Relaxed structures from a DFT study of one Cs atom on free-standing monolayer 1H-WSe2 with one Se vacancy in the upper face

They can include metastable forms and reference structures, such as a clean host or a free molecule. Learned potentials proposed many of the starting structures, and made any amorphous part.

A slab (CsSe53W27, net moment 1 μB), relaxed in r2SCAN+rVV10:
81
Lattice="14.8463 8.5715 0 -14.8463 8.5715 0 0 0 17" pbc="T T F"
Se -0.015 17.129 5.276
Se -1.658 2.882 5.418
Se 11.564 8.581 5.448
Se -1.629 14.276 5.436
Se 1.66 14.261 5.414
Se 1.658 2.82 5.466
Se -4.95 2.862 5.494
Se -9.885 5.712 5.478
Se -6.596 5.724 5.503
Se -3.299 5.725 5.499
Se 0.012 5.732 5.479
Se 3.307 5.702 5.508
Se 6.603 5.708 5.519
Se -11.578 8.592 5.464
Se -8.26 8.579 5.506
Se -4.952 8.577 5.517
Se -1.648 8.578 5.505
Se 1.663 8.572 5.505
Se 4.96 8.563 5.518
Se 8.259 8.567 5.503
Se -9.898 11.426 5.507
Se -6.6 11.426 5.516
Se -3.296 11.428 5.5
Se 0.006 11.42 5.486
Se 3.307 11.42 5.495
Se 6.602 11.421 5.503
Se -4.945 14.28 5.487
W -1.522 0.973 7.018
W 0.067 15.32 7.017
W -3.279 3.804 7.142
W -0.001 3.797 7.107
W -13.353 9.43 7.075
W 9.925 9.524 7.142
W -1.628 12.395 7.141
W 1.649 12.397 7.139
W -3.257 15.239 7.109
W 3.275 15.238 7.106
W -6.602 3.818 7.162
W 3.287 3.783 7.161
W -8.257 6.67 7.164
W -4.945 6.667 7.175
W -1.639 6.665 7.161
W 1.656 6.662 7.165
W 4.95 6.656 7.183
W 8.268 6.665 7.171
W -9.93 9.522 7.16
W -6.609 9.522 7.181
W -3.294 9.532 7.175
W 0.01 9.527 7.165
W 3.307 9.527 7.174
W 6.615 9.521 7.178
W -8.252 12.374 7.181
W -4.938 12.386 7.168
W 4.948 12.386 7.158
Se 11.701 8.582 8.728
Se -1.549 14.379 8.745
Se 1.581 2.748 8.772
Se -1.578 2.79 8.77
Se -4.939 2.86 8.799
Se -6.607 5.72 8.832
Se -3.281 5.698 8.826
Se 0.009 5.683 8.808
Se 3.287 5.685 8.836
Se 6.612 5.711 8.841
Se -11.681 8.556 8.772
Se -8.284 8.57 8.834
Se -4.947 8.575 8.841
Se -1.639 8.571 8.831
Se 1.654 8.57 8.833
Se 4.956 8.57 8.841
Se 8.291 8.572 8.832
Se -9.921 11.411 8.837
Se -6.591 11.432 8.841
Se 0.01 11.45 8.816
Se 6.595 11.437 8.83
Se -3.272 11.456 8.828
Se 3.288 11.453 8.823
Se -4.894 14.305 8.812
Se 4.913 14.304 8.805
Se 1.611 14.369 8.773
Cs 11.533 10.412 11.724

A slab (CsSe53W27, net moment 1 μB), relaxed in r2SCAN+rVV10:
81
Lattice="14.8463 8.5715 0 -14.8463 8.5715 0 0 0 17" pbc="T T F"
Se 14.822 8.583 5.771
Se -1.67 2.905 5.903
Se -11.575 8.612 5.949
Se 11.548 8.607 5.928
Se -1.635 14.307 5.932
Se 1.659 14.281 5.904
Se 1.649 2.845 5.952
Se -4.956 2.886 5.973
Se 4.944 2.878 5.993
Se -9.885 5.731 5.964
Se -6.598 5.744 5.99
Se -3.307 5.747 5.982
Se 3.299 5.722 5.993
Se 6.596 5.733 6.002
Se 9.898 5.738 5.975
Se 0.001 5.751 5.966
Se -8.26 8.603 5.993
Se -4.955 8.604 6.001
Se -1.654 8.601 5.991
Se 1.654 8.592 5.991
Se 4.951 8.585 6.001
Se 8.25 8.594 5.986
Se 0.001 11.444 5.975
Se 3.302 11.44 5.983
Se 6.601 11.444 5.989
Se -6.603 11.453 6.002
Se -3.298 11.456 5.987
W -1.552 0.995 7.504
W 0.073 15.346 7.508
W 1.498 0.88 7.555
W -3.293 3.824 7.628
W -0.016 3.815 7.595
W 3.282 3.804 7.647
W -11.568 6.685 7.594
W -8.257 6.692 7.649
W -1.65 6.687 7.645
W 11.578 6.709 7.599
W -9.93 9.546 7.647
W 9.917 9.556 7.629
W -1.632 12.419 7.631
W 1.645 12.416 7.63
W 4.946 12.406 7.644
W -6.596 3.835 7.651
W 6.591 3.828 7.666
W -4.949 6.692 7.659
W 1.646 6.681 7.65
W 4.943 6.679 7.667
W 8.26 6.692 7.654
W -6.61 9.549 7.666
W 0.002 9.549 7.652
W 3.3 9.546 7.66
W 6.606 9.542 7.66
W -3.299 9.558 7.661
W -4.941 12.415 7.654
Se 11.671 8.623 9.232
Se -1.562 14.407 9.231
Se -1.606 2.816 9.261
Se 1.571 2.776 9.255
Se -4.934 2.876 9.304
Se 4.925 2.866 9.322
Se -6.606 5.739 9.318
Se -3.291 5.72 9.309
Se -0.004 5.703 9.293
Se 3.28 5.709 9.32
Se 6.606 5.738 9.326
Se -9.928 5.751 9.292
Se 9.942 5.764 9.298
Se -11.673 8.576 9.258
Se -8.282 8.593 9.319
Se -4.951 8.599 9.326
Se -1.647 8.591 9.317
Se 1.647 8.588 9.319
Se 4.951 8.591 9.326
Se 8.282 8.599 9.314
Se -6.594 11.459 9.326
Se -3.278 11.48 9.315
Se 0.004 11.468 9.306
Se 3.288 11.469 9.31
Se 6.597 11.456 9.316
Se 1.619 14.382 9.263
Cs 14.807 8.579 11.229

A slab (CsSe53W27, net moment 1 μB), relaxed in r2SCAN+rVV10:
81
Lattice="14.8463 8.5715 0 -14.8463 8.5715 0 0 0 17" pbc="T T F"
Cs 12.958 7.481 5.316
Se 14.845 8.571 8.12
Se 1.661 2.829 8.304
Se -4.955 2.871 8.331
Se -1.663 2.887 8.254
Se 4.951 2.859 8.348
Se -9.879 5.714 8.321
Se -6.594 5.724 8.349
Se -3.302 5.727 8.34
Se 0.009 5.732 8.321
Se 3.304 5.706 8.349
Se 9.901 5.717 8.328
Se -11.567 8.597 8.304
Se -8.254 8.581 8.349
Se -1.649 8.578 8.348
Se 1.66 8.572 8.349
Se 8.248 8.576 8.342
Se 11.543 8.604 8.3
Se -3.296 11.427 8.342
Se 0.008 11.417 8.331
Se 3.308 11.421 8.34
Se 6.604 11.427 8.349
Se -1.625 14.266 8.299
Se 1.669 14.26 8.254
Se 6.599 5.714 8.358
Se -4.951 8.579 8.359
Se 4.954 8.567 8.359
Se -6.599 11.431 8.358
W 1.504 0.871 9.912
W -1.532 0.982 9.858
W -0.008 3.792 9.946
W 3.279 15.241 9.947
W 0.082 15.325 9.857
W -6.592 3.816 10.009
W -3.284 3.8 9.982
W 3.287 3.787 10
W 6.596 3.809 10.021
W -8.253 6.673 10.007
W -4.944 6.67 10.017
W -1.642 6.664 10.001
W 1.652 6.661 10.006
W 4.947 6.66 10.023
W 8.265 6.674 10.007
W 11.584 6.688 9.953
W -9.924 9.526 10
W -6.605 9.527 10.023
W -3.295 9.534 10.018
W 0.008 9.527 10.009
W 3.304 9.528 10.017
W 6.609 9.524 10.018
W 9.913 9.54 9.987
W -4.935 12.393 10.007
W -1.629 12.387 9.987
W 1.649 12.4 9.982
W 4.949 12.39 10.002
Se -1.59 2.784 11.617
Se 1.577 2.752 11.611
Se -9.93 5.737 11.649
Se 0.003 5.677 11.648
Se -11.677 8.563 11.611
Se 11.689 8.607 11.579
Se -1.549 14.391 11.58
Se 1.614 14.374 11.616
Se 4.927 2.845 11.677
Se -4.925 2.856 11.662
Se -6.602 5.719 11.677
Se -3.282 5.694 11.666
Se 3.285 5.687 11.677
Se 6.612 5.719 11.681
Se 9.952 5.747 11.65
Se -8.28 8.574 11.677
Se -4.946 8.577 11.684
Se -1.641 8.569 11.674
Se 1.652 8.567 11.677
Se 4.954 8.573 11.684
Se 8.286 8.579 11.673
Se -6.588 11.44 11.681
Se 6.6 11.439 11.674
Se -3.275 11.459 11.673
Se 0.01 11.45 11.662
Se 3.29 11.455 11.666

A slab (CsSe53W27, net moment 1 μB), relaxed in r2SCAN+rVV10:
81
Lattice="14.8463 8.5715 0 -14.8463 8.5715 0 0 0 17" pbc="T T F"
Cs 13.023 9.579 5.315
Se -0.003 17.116 8.125
Se 1.656 2.823 8.303
Se -4.959 2.863 8.328
Se -1.667 2.902 8.266
Se -9.888 5.71 8.322
Se -6.601 5.722 8.348
Se -3.309 5.729 8.339
Se 0.006 5.734 8.322
Se 3.302 5.703 8.349
Se -11.575 8.591 8.307
Se -1.655 8.577 8.347
Se 1.657 8.571 8.348
Se 8.246 8.568 8.344
Se 11.538 8.573 8.297
Se -9.9 11.426 8.349
Se -3.303 11.426 8.342
Se 0.002 11.416 8.328
Se 3.304 11.417 8.338
Se 6.598 11.422 8.347
Se -4.951 14.279 8.333
Se -1.638 14.271 8.275
Se 1.662 14.252 8.255
Se 6.597 5.709 8.361
Se -8.262 8.578 8.35
Se -4.959 8.579 8.359
Se 4.952 8.562 8.36
Se -6.606 11.426 8.36
W 1.496 0.868 9.913
W -1.535 0.977 9.85
W -0.006 3.795 9.948
W 3.271 15.237 9.948
W 0.061 15.305 9.855
W -6.597 3.811 10.005
W -3.296 3.803 9.982
W 3.282 3.783 9.999
W 6.59 3.804 10.023
W -8.26 6.669 10.007
W -4.951 6.668 10.016
W -1.648 6.663 10.001
W 1.649 6.66 10.006
W 4.944 6.656 10.024
W 8.262 6.667 10.011
W -9.932 9.522 10.002
W -6.613 9.523 10.025
W -3.3 9.532 10.017
W 0.003 9.525 10.007
W 3.301 9.524 10.017
W 6.607 9.519 10.018
W 9.913 9.533 9.984
W -4.943 12.387 10.011
W -1.634 12.393 9.98
W 1.645 12.393 9.981
W 4.944 12.384 10.001
W -3.261 15.242 9.955
Se 1.572 2.749 11.613
Se -1.596 2.782 11.61
Se -0.001 5.678 11.649
Se -11.686 8.558 11.612
Se 11.692 8.599 11.574
Se 4.909 14.303 11.649
Se -1.556 14.381 11.588
Se 1.605 14.365 11.614
Se 4.92 2.841 11.678
Se -4.93 2.85 11.659
Se -6.608 5.714 11.675
Se -3.289 5.694 11.666
Se 3.281 5.684 11.677
Se 6.608 5.714 11.684
Se -8.287 8.569 11.678
Se -4.952 8.574 11.685
Se -1.646 8.567 11.673
Se 1.647 8.567 11.676
Se 4.952 8.569 11.684
Se 8.286 8.575 11.672
Se -6.595 11.434 11.685
Se 0.003 11.448 11.657
Se 6.596 11.435 11.672
Se -3.277 11.456 11.67
Se 3.285 11.45 11.666
Se -4.899 14.31 11.655

A slab (CsSe53W27, net moment 1 μB), relaxed in r2SCAN+rVV10:
81
Lattice="14.8463 8.5715 0 -14.8463 8.5715 0 0 0 17" pbc="T T F"
Cs 0 2.203 5.316
Se -0.001 0.005 8.119
Se -1.68 2.846 8.3
Se 1.679 2.847 8.3
Se -6.595 5.712 8.348
Se -3.304 5.714 8.342
Se -0.001 5.712 8.328
Se 3.302 5.714 8.342
Se 6.593 5.712 8.348
Se -11.515 8.57 8.254
Se -8.237 8.569 8.34
Se 8.235 8.569 8.34
Se 11.514 8.57 8.254
Se -9.883 11.429 8.331
Se -6.594 11.421 8.349
Se -3.29 11.43 8.348
Se -0.001 11.428 8.347
Se 3.287 11.431 8.348
Se 6.592 11.421 8.349
Se 9.882 11.429 8.331
Se -4.96 14.271 8.321
Se -1.62 14.292 8.304
Se 1.617 14.293 8.304
Se 4.958 14.272 8.321
Se -4.943 8.571 8.359
Se -1.649 8.573 8.358
Se 1.647 8.573 8.358
Se 4.941 8.571 8.359
W -11.56 6.684 9.946
W 11.558 6.684 9.946
W -13.231 9.41 9.857
W 13.229 9.409 9.858
W -0.002 15.408 9.911
W -3.307 3.79 9.987
W -0.001 3.769 9.954
W 3.305 3.79 9.987
W -8.255 6.664 10.001
W -4.944 6.659 10.018
W -1.648 6.651 10.007
W 1.646 6.651 10.007
W 4.942 6.659 10.018
W 8.253 6.664 10.001
W -9.915 9.517 9.982
W -6.6 9.52 10.017
W -3.295 9.53 10.022
W -0.001 9.528 10.02
W 3.293 9.53 10.022
W 6.598 9.52 10.017
W 9.913 9.517 9.982
W -8.247 12.374 10.009
W -4.942 12.384 10.006
W -1.636 12.405 10
W 1.634 12.405 10
W 4.94 12.384 10.006
W 8.245 12.374 10.008
Se -1.611 2.718 11.579
Se 1.609 2.719 11.579
Se 9.931 5.732 11.648
Se -11.641 8.559 11.617
Se 11.639 8.558 11.617
Se 4.913 14.304 11.648
Se -1.595 14.404 11.611
Se 1.591 14.404 11.61
Se -6.607 5.71 11.674
Se -3.287 5.68 11.673
Se -0.001 5.653 11.65
Se 3.285 5.68 11.673
Se 6.605 5.71 11.674
Se -8.276 8.568 11.666
Se -4.947 8.568 11.684
Se -1.647 8.559 11.681
Se 1.645 8.559 11.681
Se 4.945 8.568 11.684
Se 8.274 8.568 11.666
Se -9.912 11.41 11.662
Se -6.594 11.431 11.677
Se 6.592 11.431 11.677
Se 9.91 11.41 11.662
Se -3.283 11.456 11.677
Se -0.001 11.455 11.676
Se 3.281 11.457 11.677

A slab (CsSe53W27, net moment 1 μB), relaxed in r2SCAN+rVV10:
81
Lattice="14.8463 8.5715 0 -14.8463 8.5715 0 0 0 17" pbc="T T F"
Cs -0.031 15.091 5.314
Se -0.024 0.023 8.127
Se 1.653 2.837 8.307
Se -4.958 2.877 8.331
Se -1.673 2.897 8.257
Se -9.878 5.723 8.323
Se -6.595 5.733 8.349
Se -3.307 5.737 8.34
Se 0.001 5.738 8.323
Se 9.891 5.729 8.333
Se -11.575 8.608 8.305
Se -1.656 8.587 8.348
Se 1.655 8.578 8.349
Se 8.245 8.582 8.344
Se 11.543 8.603 8.279
Se -3.304 11.441 8.344
Se 0 11.429 8.328
Se 3.308 11.424 8.34
Se 6.601 11.434 8.349
Se -1.654 14.288 8.296
Se 1.68 14.26 8.266
Se 4.945 2.87 8.35
Se 3.298 5.713 8.351
Se 6.593 5.722 8.361
Se -8.257 8.592 8.35
Se -4.956 8.591 8.361
Se 4.951 8.572 8.361
Se -6.604 11.443 8.362
W 0.076 15.334 9.85
W 1.497 0.879 9.914
W -1.556 0.987 9.859
W -0.016 3.799 9.95
W -11.564 6.682 9.949
W -6.596 3.824 10.009
W -3.29 3.812 9.983
W 3.28 3.794 10.003
W 6.589 3.818 10.025
W -8.254 6.683 10.008
W -4.948 6.68 10.018
W -1.649 6.674 10.002
W 1.645 6.668 10.008
W 4.941 6.667 10.026
W 8.256 6.682 10.012
W 11.57 6.71 9.956
W -9.929 9.535 10
W -6.61 9.538 10.025
W -3.299 9.546 10.019
W 0.002 9.537 10.006
W 3.299 9.534 10.017
W 6.605 9.532 10.019
W 9.917 9.544 9.982
W -4.942 12.405 10.012
W -1.634 12.403 9.985
W 1.646 12.4 9.983
W 4.946 12.397 10.002
Se -1.602 2.793 11.618
Se 1.568 2.759 11.615
Se -0.005 5.685 11.65
Se -11.681 8.572 11.613
Se 11.678 8.618 11.589
Se -1.554 14.408 11.575
Se 1.61 14.381 11.61
Se -4.93 2.862 11.66
Se 4.92 2.853 11.679
Se -9.931 5.745 11.65
Se -6.604 5.728 11.678
Se -3.288 5.705 11.668
Se 3.277 5.695 11.679
Se 6.605 5.727 11.686
Se 9.944 5.758 11.656
Se -8.284 8.584 11.678
Se -4.95 8.588 11.686
Se -1.645 8.58 11.674
Se 1.644 8.576 11.676
Se 4.95 8.58 11.686
Se 8.284 8.59 11.672
Se -6.594 11.45 11.685
Se 6.597 11.447 11.674
Se -3.277 11.472 11.673
Se 0.003 11.461 11.66
Se 3.286 11.461 11.667
